Relaxed structures from a DFT study of these cases:
- an O vacancy with added 2 H near the interface of amorphous Al2O3 on amorphous InGaZnO4
- an O vacancy near the interface of amorphous Al2O3 on amorphous InGaZnO4

They can include metastable forms and reference structures, such as a clean host or a free molecule. Learned potentials proposed many of the starting structures, and made any amorphous part.

A periodic cell (Al52Ga20H2In20O157Zn20, charge +2), relaxed in r2SCAN:
271
Lattice="11 0 0 0 11 0 0 0 25.6374" pbc="T T T"
O 7.558 9.492 0.238
O 0.259 9.905 0.235
Ga 8.277 3.759 0.34
In 2.534 3.949 0.549
O 5.649 7.166 0.61
Zn 6.968 0.271 0.73
Zn 3.538 0.543 0.703
Ga 5.662 5.293 1.106
O 8.938 5.339 1.102
In 3.543 7.511 1.103
O 1.369 7.715 1.14
In 9.398 9.085 1.062
O 5.837 3.229 1.196
In 10.924 6.138 1.18
O 3.811 5.382 1.353
O 9.069 2.662 1.616
O 3.319 9.813 1.61
O 0.387 0.96 1.741
O 3.069 2.196 1.67
Zn 10.973 2.885 1.657
Zn 1.441 9.646 1.849
O 0.91 4.476 2.187
O 5.8 0.293 2.367
O 8.755 10.619 2.444
O 9.629 7.547 2.543
Ga 5.759 2.123 2.595
O 6.369 5.574 2.872
Zn 8.423 5.829 2.964
Ga 10.333 0.302 3.084
O 4.27 7.702 3.103
Ga 2.819 2.028 3.466
Zn 8.831 2.887 3.518
O 0.371 9.734 3.502
In 4.236 9.884 3.512
O 1.031 6.719 3.73
O 7.132 2.11 3.836
O 4.567 2.699 3.914
Zn 4.95 4.713 3.976
Ga 1.311 4.878 3.993
Ga 10.713 7.987 3.987
In 7.339 10.931 4.131
O 2.888 0.373 4.205
O 1.585 3.015 4.348
O 9.349 4.564 4.252
Zn 2.852 7.126 4.305
In 6.009 7.337 4.297
O 10.073 1.47 4.478
O 5.99 9.401 4.487
O 3.177 5.193 4.601
O 7.909 6.906 4.99
O 2.928 8.848 5.149
Zn 1.563 10.198 5.051
O 8.737 10.054 5.449
Ga 5.72 2.453 5.504
O 6.153 4.269 5.524
Zn 0.122 2.938 5.658
O 10.633 8.142 5.791
O 0.832 4.91 5.936
O 6.581 0.918 5.956
In 8.273 5.003 5.953
O 5.028 6.852 6.125
In 2.779 4.092 6.438
In 9.734 0.538 6.454
O 4.152 2.386 6.617
In 8.628 8.245 6.575
Zn 0.26 6.545 6.746
O 0.778 10.758 6.741
O 9.736 2.614 7.028
In 3.861 8.322 6.951
Zn 2.755 0.949 7.09
O 1.507 2.511 7.16
Zn 5.655 5.404 7.321
O 4.124 10.429 7.336
O 9.366 6.324 7.387
O 1.721 7.695 7.618
In 6.327 10.844 7.678
O 7.417 4.412 7.77
O 7.023 8.844 7.803
Ga 0.78 9.299 7.89
O 8.424 0.415 8.13
O 4.012 4.556 8.095
In 8.079 2.545 8.486
Ga 4.415 2.717 8.555
O 6.073 1.876 8.656
O 10.097 9.069 8.667
In 0.231 3.036 8.757
Zn 8.491 5.524 9.005
O 4.181 8.35 9.067
O 3.301 1.199 9.154
O 5.953 6.139 9.21
Ga 3.851 10.249 9.249
O 1.927 9.78 9.346
O 9.421 3.816 9.606
Zn 2.232 7.641 9.574
In 6.305 8.164 9.647
O 10.88 1.185 9.679
O 1.705 3.885 9.933
O 5.666 10.416 9.861
In 9.33 10.88 9.964
Zn 1.588 0.511 10.126
Ga 4.649 5.286 10.172
O 8.309 7.057 10.235
Ga 9.971 7.898 10.159
O 4.556 3.414 10.376
O 0.486 6.941 10.379
Zn 6.101 1.315 10.569
O 8.058 1.472 10.598
O 3.194 6.409 10.725
Ga 2.872 2.95 11.102
O 9.726 9.352 11.345
In 1.257 5.34 11.518
In 9.261 2.823 11.6
O 2.178 1.37 11.71
O 3.431 9.376 11.813
O 5.435 5.918 11.918
Zn 7.507 6.22 11.91
Ga 4.248 7.528 11.907
O 5.939 8.473 11.939
O 10.97 3.734 12.149
O 5.261 1.267 12.283
Zn 5.079 10.346 12.329
O 8.15 4.481 12.363
O 2.786 4.157 12.465
O 10.151 1.141 12.842
Ga 0.991 1.272 13.092
Ga 9.82 8.862 13.128
Zn 4.256 4.96 13.218
O 8.331 7.643 13.264
Ga 2.341 9.132 13.307
O 0.608 8.263 13.395
O 3.317 7.337 13.469
Ga 5.948 2.083 13.73
O 0.767 5.577 13.672
Ga 6.72 8.409 13.733
O 7.788 2.223 13.92
Al 0.116 3.989 13.882
O 1.561 10.745 13.939
O 5.848 3.941 14.02
Al 7.935 4.029 14.03
O 6.306 10.174 14.036
O 1.069 2.597 14.343
Al 0.779 6.985 14.63
O 9.488 9.843 14.637
In 9.329 0.977 14.8
O 9.59 3.956 14.824
O 7.513 5.469 15.091
O 3.164 9.202 15.101
O 4.117 5.641 15.247
O 5.776 7.559 15.19
Al 3.749 7.478 15.282
O 5.337 1.44 15.389
Al 5.783 5.177 15.364
O 10.313 7.213 15.573
Al 6.211 10.905 15.638
Al 1.992 10.403 15.667
O 2.063 6.787 15.79
O 3.096 3.377 15.874
Al 8.795 6.403 15.912
Al 1.431 2.496 16.108
Al 2.507 5.04 16.104
Al 9.865 8.909 16.119
O 7.845 0.252 16.231
O 2.282 0.97 16.33
O 10.562 1.861 16.393
O 0.75 4.25 16.397
O 8.216 8.051 16.396
O 0.508 9.629 16.387
Al 4.569 2.67 16.466
Al 9.9 3.562 16.646
O 5.755 4.032 16.764
Al 6.502 8.16 16.847
O 5.553 9.727 16.757
O 8.12 2.798 17.138
O 8.956 5.16 17.192
O 4.091 7.621 17.337
Al 7.343 4.319 17.542
Al 7.92 1.156 17.747
O 6.559 6.271 17.664
O 2.762 10.122 17.715
O 2.657 5.204 17.883
H 5.621 6.12 17.878
Al 4.244 9.3 17.856
O 4.279 1.901 17.986
O 1.548 2.507 18.114
Al 1.021 9.552 18.094
Al 2.632 1.005 18.19
Al 2.793 6.872 18.343
O 10.306 3.463 18.496
Al 1.181 4.295 18.479
O 10.173 9.034 18.524
O 6.495 0.582 18.64
O 1.418 7.923 18.591
O 6.779 8.573 18.646
O 9.339 0.79 18.731
Al 10.904 1.768 18.706
O 0.141 5.737 18.825
O 0.868 0.159 18.857
H 7.654 4.437 19.181
Al 9.542 4.995 19.171
Al 7.258 7.03 19.324
Al 10.726 7.405 19.263
O 8.933 6.737 19.381
Al 5.109 1.519 19.515
O 4.591 9.329 19.648
Al 9.489 10.277 19.639
Al 6.391 10.029 19.755
O 3.334 0.844 19.936
O 3.519 6.703 19.973
O 1.821 4.245 20.303
O 6.014 6.24 20.31
O 0.417 1.876 20.488
O 5.984 2.861 20.473
O 7.995 10.166 20.496
Al 0.963 0.163 20.748
Al 4.856 7.712 20.791
O 2.042 9.713 20.844
O 5.598 0.358 20.883
O 9.715 4.675 20.92
Al 2.869 5.461 21.047
O 0.075 7.452 20.99
Al 3.732 10.405 20.98
Al 5.932 4.587 21.051
O 10.432 10.325 21.083
O 6.304 8.633 21.388
Al 1.262 3.012 21.461
O 4.252 4.546 21.715
Al 0.017 5.772 21.818
Al 1.621 8.167 21.788
Al 6.591 1.646 21.867
O 3.64 8.295 22.007
Al 7.586 9.602 22.132
O 1.801 6.301 22.153
O 8.242 2.337 22.278
Al 8.845 4.197 22.408
O 7.145 4.841 22.359
O 2.621 2.438 22.523
O 0.986 0.407 22.552
O 0.413 4.006 22.628
O 3.863 10.937 22.767
Al 10.58 10.222 22.889
O 6.943 0.072 23
Al 4.052 3.33 23
O 9.041 9.07 23
O 5.568 2.418 23.133
O 9.722 5.941 23.06
Al 2.443 0.825 23.325
O 0.734 8.825 23.281
O 5.029 6.442 23.483
Al 4.135 7.902 23.645
Al 6.567 5.776 23.772
Al 9.258 7.459 23.782
Al 5.328 10.824 23.782
Al 8.718 1.748 23.905
O 9.986 0.531 24.194
O 9.307 3.554 24.213
O 7.566 7.173 24.232
O 5.353 9.111 24.244
Al 0.098 3.932 24.34
O 4.023 3.461 24.742
O 2.813 8.024 24.766
O 2.138 0.522 24.986
Al 1.028 8.377 25.025
Al 5.698 2.647 25.053
O 6.662 4.605 25.121
O 7.489 1.961 25.188
O 0.976 5.156 25.218
O 10.251 7.65 25.237
Al 6.545 8.24 25.23
O 5.187 0.816 25.252
O 0.574 2.572 25.348
Al 0.43 0.738 25.516

A periodic cell (Al52Ga20H2In20O157Zn20, charge +2), relaxed in r2SCAN:
271
Lattice="11 0 0 0 11 0 0 0 25.6374" pbc="T T T"
O 7.582 9.47 0.202
O 0.257 9.88 0.228
Ga 8.273 3.736 0.34
In 2.558 3.957 0.505
O 5.671 7.16 0.589
Zn 3.545 0.535 0.711
Zn 6.981 0.236 0.758
In 9.408 9.06 1.035
Ga 5.678 5.295 1.081
O 8.925 5.336 1.065
In 10.92 6.119 1.131
In 3.56 7.514 1.095
O 1.367 7.693 1.112
O 5.867 3.245 1.189
O 3.824 5.387 1.32
O 3.078 2.208 1.648
O 9.107 2.671 1.616
O 3.32 9.8 1.609
O 0.39 0.945 1.729
Zn 0.01 2.873 1.655
Zn 1.445 9.621 1.846
O 0.936 4.484 2.136
O 5.795 0.292 2.371
O 8.744 10.609 2.412
O 9.638 7.527 2.507
Ga 5.77 2.126 2.585
O 6.379 5.579 2.854
Zn 8.424 5.817 2.938
Ga 10.321 0.292 3.065
O 4.286 7.7 3.093
Ga 2.823 2.035 3.448
Zn 8.847 2.886 3.518
O 0.361 9.723 3.479
In 4.238 9.885 3.513
O 1.049 6.72 3.7
O 7.147 2.106 3.816
O 4.573 2.699 3.899
Zn 4.972 4.713 3.964
Ga 1.327 4.883 3.957
Ga 10.716 7.969 3.961
In 7.342 10.934 4.132
O 2.875 0.376 4.177
O 9.352 4.575 4.236
O 1.563 3.017 4.303
Zn 2.867 7.123 4.297
In 6.02 7.34 4.296
O 10.078 1.464 4.458
O 5.993 9.404 4.487
O 3.19 5.187 4.568
O 7.919 6.919 4.989
Zn 1.556 10.193 5.03
O 2.931 8.85 5.131
O 8.749 10.066 5.443
Ga 5.713 2.458 5.503
O 6.165 4.268 5.514
Zn 0.128 2.965 5.652
O 10.641 8.14 5.76
O 6.578 0.924 5.944
O 0.849 4.928 5.904
In 8.281 5.016 5.944
O 5.026 6.853 6.118
In 9.747 0.556 6.441
In 2.788 4.11 6.42
O 4.144 2.388 6.6
In 8.647 8.259 6.577
Zn 0.277 6.559 6.731
O 0.795 10.772 6.726
In 3.868 8.334 6.94
O 9.736 2.634 7.008
Zn 2.744 0.965 7.082
O 1.504 2.54 7.152
Zn 5.655 5.418 7.337
O 4.122 10.443 7.313
O 9.388 6.332 7.378
O 1.732 7.715 7.609
In 6.332 10.86 7.673
O 7.425 4.441 7.767
O 7.033 8.858 7.802
Ga 0.801 9.324 7.892
O 8.43 0.435 8.113
O 4.008 4.562 8.068
In 8.086 2.566 8.473
Ga 4.41 2.74 8.549
O 6.076 1.904 8.637
O 10.105 9.073 8.63
In 0.251 3.049 8.771
Zn 8.512 5.537 9
O 3.303 1.217 9.143
O 4.186 8.372 9.055
O 5.949 6.152 9.223
Ga 3.854 10.272 9.222
O 1.935 9.801 9.35
O 9.434 3.823 9.601
Zn 2.251 7.643 9.567
In 6.306 8.18 9.646
O 10.904 1.182 9.655
O 5.663 10.449 9.839
In 9.34 10.898 9.94
O 1.728 3.883 9.963
Ga 9.991 7.903 10.127
Zn 1.61 0.532 10.151
Ga 4.686 5.306 10.242
O 8.326 7.071 10.222
O 4.571 3.435 10.371
O 0.502 6.939 10.364
Zn 6.104 1.341 10.556
O 8.064 1.485 10.584
O 3.213 6.434 10.739
Ga 2.908 2.971 11.147
O 9.776 9.373 11.301
In 1.272 5.342 11.529
In 9.249 2.835 11.608
O 2.189 1.392 11.739
O 3.413 9.399 11.848
O 5.459 5.947 11.949
Zn 7.534 6.25 11.925
Ga 4.249 7.56 11.923
O 5.923 8.521 11.905
O 10.977 3.719 12.154
O 5.242 1.32 12.264
Zn 5.049 10.398 12.326
O 8.154 4.496 12.365
O 2.841 4.203 12.489
O 10.147 1.158 12.851
Ga 0.986 1.292 13.113
Ga 9.828 8.883 13.078
O 8.32 7.71 13.203
Zn 4.284 5.032 13.308
Ga 2.327 9.153 13.336
O 0.607 8.269 13.399
O 3.34 7.331 13.489
O 0.731 5.578 13.648
Ga 5.936 2.108 13.729
Ga 6.712 8.472 13.697
O 7.78 2.239 13.907
Al 0.08 3.995 13.89
Al 7.899 4.059 14.034
O 6.311 10.25 13.996
O 1.525 10.759 13.971
O 5.867 3.959 14.085
O 1.045 2.618 14.37
Al 0.776 6.972 14.618
O 9.486 9.864 14.584
In 9.309 0.996 14.799
O 9.56 3.947 14.852
O 7.516 5.545 15.039
O 3.128 9.217 15.117
O 5.769 7.719 15.157
O 4.196 5.683 15.336
Al 3.777 7.51 15.296
O 5.306 1.447 15.373
Al 5.848 5.157 15.507
O 10.298 7.187 15.546
Al 6.192 10.928 15.619
Al 1.957 10.413 15.705
O 2.073 6.779 15.757
O 3.099 3.4 15.892
Al 8.773 6.393 15.953
Al 9.862 8.896 16.021
Al 1.427 2.534 16.128
Al 2.535 5.067 16.135
O 7.832 0.256 16.223
O 2.25 0.99 16.347
O 10.551 1.872 16.449
O 0.748 4.277 16.434
O 8.252 8.08 16.408
O 0.453 9.636 16.428
Al 4.558 2.653 16.481
Al 9.826 3.561 16.672
O 5.759 3.967 16.83
Al 6.531 8.235 16.829
O 5.546 9.777 16.778
O 8.1 2.772 17.23
O 8.888 5.157 17.242
O 4.042 7.66 17.34
O 6.42 6.416 17.48
H 5.478 6.358 17.734
O 2.726 10.125 17.72
Al 7.911 1.11 17.771
Al 7.207 4.161 17.894
O 2.648 5.237 17.913
Al 4.229 9.33 17.857
O 4.281 1.841 17.985
O 1.561 2.535 18.135
Al 0.979 9.546 18.141
Al 2.619 1.007 18.204
Al 2.79 6.903 18.375
O 10.301 3.472 18.495
Al 1.163 4.322 18.472
Al 10.899 1.763 18.622
O 1.395 7.911 18.604
O 6.5 0.537 18.674
O 9.345 0.775 18.742
O 6.839 8.567 18.662
O 10.207 9.027 18.685
O 0.874 0.191 18.867
O 0.098 5.724 18.898
Al 9.467 5.025 19.091
Al 7.244 6.925 19.215
Al 10.742 7.399 19.357
Al 5.109 1.467 19.525
O 8.935 6.722 19.52
O 4.598 9.335 19.635
Al 9.489 10.294 19.697
Al 6.412 9.984 19.792
O 3.313 0.862 19.968
O 3.498 6.777 20.008
O 1.84 4.321 20.338
O 5.985 6.353 20.309
O 0.388 1.95 20.482
O 5.999 2.756 20.487
H 9.829 3.344 20.619
O 8.001 10.226 20.552
Al 0.981 0.219 20.75
O 9.492 4.24 20.805
Al 6.074 4.577 20.789
Al 4.888 7.763 20.785
O 2.052 9.756 20.843
O 5.57 0.307 20.915
Al 3.762 10.419 21.013
Al 2.98 5.476 21.064
O 0.231 7.395 21.062
O 10.456 10.378 21.118
Al 1.337 3.033 21.442
O 6.288 8.714 21.429
O 4.372 4.523 21.613
Al 1.742 8.228 21.806
Al 6.589 1.616 21.861
Al 0.287 5.851 22.031
O 3.676 8.396 22.01
Al 7.601 9.62 22.162
O 8.236 2.308 22.301
O 7.128 4.842 22.291
O 2.005 6.327 22.287
O 2.662 2.491 22.53
Al 8.768 4.166 22.47
O 1.01 0.48 22.555
O 0.423 4.055 22.58
O 3.873 10.972 22.804
Al 4.141 3.359 22.942
O 9.704 5.927 22.875
Al 10.619 10.239 22.897
O 9.073 9.059 22.985
O 6.986 0.088 23.05
O 5.596 2.375 23.153
Al 2.467 0.875 23.346
O 0.794 8.863 23.274
O 4.994 6.456 23.46
Al 4.146 7.934 23.643
Al 6.522 5.756 23.701
Al 9.246 7.428 23.713
Al 5.345 10.846 23.802
Al 8.68 1.673 23.905
O 9.993 0.509 24.199
O 9.313 3.548 24.192
O 7.56 7.139 24.17
O 5.372 9.125 24.249
Al 0.102 3.873 24.314
O 4.05 3.482 24.701
O 2.832 8.048 24.769
O 2.145 0.505 24.994
Al 5.71 2.651 25.049
Al 1.044 8.376 25.012
O 6.658 4.59 25.066
O 0.961 5.136 25.148
O 7.508 1.956 25.215
O 10.269 7.606 25.156
Al 6.566 8.217 25.196
O 5.205 0.82 25.283
O 0.591 2.543 25.322
Al 0.439 0.716 25.518

A periodic cell (Al52Ga20H2In20O157Zn20, charge +4), relaxed in HSE06:
271
Lattice="11 0 0 0 11 0 0 0 25.6374" pbc="T T T"
O 7.647 9.44 0.195
O 0.242 9.847 0.249
Ga 8.36 3.802 0.387
In 2.647 3.975 0.549
O 5.69 7.111 0.525
Zn 3.558 0.53 0.706
Zn 7.223 0.231 0.89
In 9.444 9.007 1.048
Ga 5.716 5.269 1.133
O 9.052 5.376 1.08
In 0.03 6.094 1.081
In 3.601 7.51 1.08
O 1.414 7.691 1.083
O 5.97 3.212 1.243
O 3.871 5.399 1.385
O 3.076 2.199 1.631
O 9.159 2.698 1.619
Zn 0.076 2.856 1.608
O 3.346 9.777 1.573
O 0.417 0.921 1.707
Zn 1.475 9.618 1.855
O 1.005 4.474 2.104
O 5.841 0.277 2.335
O 8.76 10.624 2.369
O 9.698 7.532 2.495
Ga 5.824 2.088 2.622
O 6.423 5.591 2.871
Zn 8.487 5.838 2.954
Ga 10.344 0.287 3.052
O 4.325 7.703 3.067
Ga 2.85 2.027 3.442
Zn 8.883 2.868 3.534
O 0.378 9.721 3.468
In 4.268 9.871 3.482
O 1.096 6.701 3.674
O 7.2 2.057 3.837
O 4.603 2.67 3.901
Ga 1.381 4.868 3.948
Ga 10.778 7.956 3.948
Zn 5.004 4.695 3.978
O 2.901 0.348 4.114
In 7.361 10.93 4.173
O 1.571 3.003 4.264
O 9.352 4.565 4.25
Zn 2.916 7.103 4.278
In 6.037 7.347 4.301
O 6.022 9.4 4.435
O 10.107 1.441 4.453
O 3.221 5.163 4.59
O 7.926 6.917 4.98
Zn 1.593 10.189 5.019
O 2.959 8.837 5.106
Ga 5.698 2.45 5.538
O 6.176 4.247 5.52
O 8.766 10.079 5.456
Zn 0.156 2.963 5.644
O 10.643 8.124 5.734
O 0.883 4.923 5.889
In 8.283 5.024 5.935
O 6.543 0.91 5.956
O 5.032 6.861 6.106
In 9.772 0.553 6.452
In 2.796 4.121 6.454
In 8.659 8.254 6.546
O 4.146 2.416 6.633
Zn 0.28 6.549 6.715
O 0.807 10.759 6.71
In 3.859 8.328 6.925
O 9.761 2.615 7.016
Zn 2.765 0.969 7.097
O 1.521 2.548 7.149
Zn 5.666 5.414 7.32
O 4.139 10.422 7.301
O 9.389 6.339 7.357
O 1.731 7.714 7.593
O 7.446 4.435 7.747
In 6.35 10.851 7.679
O 7.062 8.859 7.778
Ga 0.804 9.32 7.88
O 8.432 0.455 8.113
O 4.019 4.567 8.106
In 8.08 2.571 8.473
Ga 4.412 2.726 8.594
O 10.117 9.098 8.635
O 6.079 1.911 8.681
In 0.227 3.023 8.739
Zn 8.532 5.541 8.973
O 4.191 8.349 9.036
O 3.317 1.186 9.125
O 5.939 6.147 9.21
Ga 3.872 10.245 9.197
O 1.955 9.779 9.328
O 10.916 1.168 9.632
O 9.433 3.825 9.6
Zn 2.214 7.642 9.555
In 6.297 8.167 9.589
O 5.687 10.405 9.809
O 1.651 3.907 9.941
In 9.34 10.924 9.937
Zn 1.627 0.515 10.097
Ga 4.596 5.319 10.135
Ga 9.953 7.929 10.114
O 8.297 7.08 10.203
O 4.469 3.455 10.405
O 0.452 6.957 10.365
Zn 6.139 1.266 10.574
O 8.087 1.513 10.587
O 3.163 6.431 10.729
Ga 2.793 2.996 11.141
O 9.7 9.383 11.297
In 1.154 5.34 11.5
In 9.257 2.881 11.595
O 2.16 1.372 11.704
O 5.404 5.966 11.895
Zn 7.477 6.248 11.864
Ga 4.211 7.561 11.903
O 3.382 9.387 11.857
O 5.883 8.516 11.975
O 0.02 3.619 12.194
O 5.287 1.273 12.292
O 8.203 4.559 12.403
Zn 5.011 10.37 12.416
O 2.685 4.186 12.521
O 10.068 1.134 12.835
Ga 0.911 1.213 13.018
Zn 4.217 4.982 13.146
Ga 9.743 8.913 13.07
O 8.288 7.685 13.251
Ga 2.257 9.085 13.301
O 3.261 7.349 13.471
O 0.493 8.273 13.462
O 0.575 5.61 13.566
Ga 5.891 2.185 13.718
Ga 6.678 8.412 13.73
O 7.717 2.289 13.936
Al 0.207 3.946 13.937
O 1.457 10.689 13.912
O 5.84 4.08 13.976
Al 7.955 4.061 14.039
O 6.264 10.143 14.127
O 1.031 2.43 14.352
Al 0.62 6.931 14.624
O 9.435 9.946 14.573
In 9.276 1.09 14.781
O 9.595 3.819 14.823
O 3.049 9.17 15.139
O 5.857 7.375 15.208
Al 5.704 5.368 15.308
O 3.991 5.67 15.258
Al 3.548 7.451 15.297
O 5.307 1.481 15.36
O 7.563 5.296 15.359
O 10.181 7.184 15.617
Al 1.849 10.351 15.627
Al 6.194 10.954 15.683
O 1.914 6.757 15.786
O 3.126 3.376 15.886
Al 9.82 8.936 15.949
Al 1.572 2.465 16.039
O 0.811 4.259 15.956
Al 2.465 5.034 16.115
Al 8.652 6.517 16.203
O 7.782 0.552 16.27
O 2.252 0.872 16.318
O 8.204 8.258 16.426
Al 4.61 2.712 16.461
Al 10.215 3.757 16.546
O 0.397 9.604 16.468
O 10.473 1.948 16.563
O 5.671 4.132 16.654
O 5.54 9.685 16.75
Al 6.479 8.112 16.879
Al 7.297 4.504 17.185
O 9.137 5.1 17.272
O 3.997 7.603 17.343
O 6.985 6.296 17.571
O 2.709 10.049 17.817
Al 7.836 1.266 17.883
O 4.306 1.844 17.934
O 2.384 5.185 17.942
Al 4.223 9.275 17.854
O 1.659 2.487 18.008
O 7.694 3.022 18.006
Al 2.654 0.932 18.144
Al 0.958 9.491 18.176
O 10.628 3.658 18.4
Al 2.775 6.825 18.4
Al 10.915 1.776 18.474
O 6.451 0.493 18.668
O 1.312 7.784 18.653
O 6.751 8.549 18.688
O 0.842 0.184 18.815
O 9.307 0.891 18.794
Al 1.395 4.038 18.91
O 10.236 9.083 18.869
Al 9.685 4.98 19.143
Al 7.337 6.996 19.198
H 6.773 3.137 19.39
O 9.041 6.662 19.415
Al 5.092 1.483 19.481
Al 10.737 7.483 19.571
O 4.591 9.374 19.672
Al 6.403 10.01 19.8
Al 9.51 10.419 19.763
O 3.367 0.851 19.927
O 0.213 5.587 19.875
O 3.608 6.644 19.983
O 6.074 3.13 20.108
O 0.433 2.07 20.256
O 6.167 6.281 20.304
H 9.044 3.124 20.369
O 2.187 3.995 20.497
O 8.93 4.071 20.539
O 8.004 10.187 20.563
Al 0.976 0.329 20.663
Al 4.904 7.736 20.75
O 5.687 0.545 20.926
O 1.996 9.82 20.866
Al 3.691 10.41 21.007
Al 6.056 4.704 21.09
Al 3.033 5.406 21.126
O 10.442 10.608 21.215
O 0.121 7.686 21.262
O 6.261 8.709 21.4
Al 1.336 2.786 21.614
Al 0.245 5.865 21.733
O 4.443 4.551 21.764
Al 1.718 8.313 21.875
O 3.656 8.363 21.983
Al 6.702 1.459 22.093
O 1.932 6.318 22.144
Al 7.578 9.553 22.164
O 1.216 0.999 22.291
O 8.311 2.23 22.34
O 0.223 3.97 22.436
Al 8.884 4.159 22.431
O 7.191 4.801 22.445
O 9.675 5.896 22.659
O 3.901 10.988 22.761
O 2.717 2.711 22.861
O 9.068 8.998 22.941
Al 10.49 10.165 22.916
O 5.687 2.441 23.144
Al 4.241 3.449 23.128
O 6.937 10.956 23.091
O 0.887 9.107 23.321
Al 2.558 0.98 23.365
O 5.099 6.454 23.395
Al 9.303 7.349 23.64
Al 4.177 7.883 23.62
Al 6.597 5.754 23.832
Al 5.308 10.777 23.859
Al 8.851 1.766 23.985
O 10.08 0.483 24.13
O 9.358 3.581 24.207
Al 0.185 3.835 24.242
O 7.636 7.143 24.189
O 5.367 9.072 24.269
O 2.841 7.959 24.711
O 2.152 0.433 24.938
O 4.263 3.583 24.852
O 10.39 7.543 25.02
Al 1.083 8.398 25.003
Al 5.814 2.595 25.133
O 1.079 5.044 25.104
O 5.172 0.844 25.239
O 7.588 1.885 25.222
O 6.78 4.612 25.181
Al 6.61 8.21 25.209
O 0.545 2.47 25.255
Al 0.476 0.669 25.512
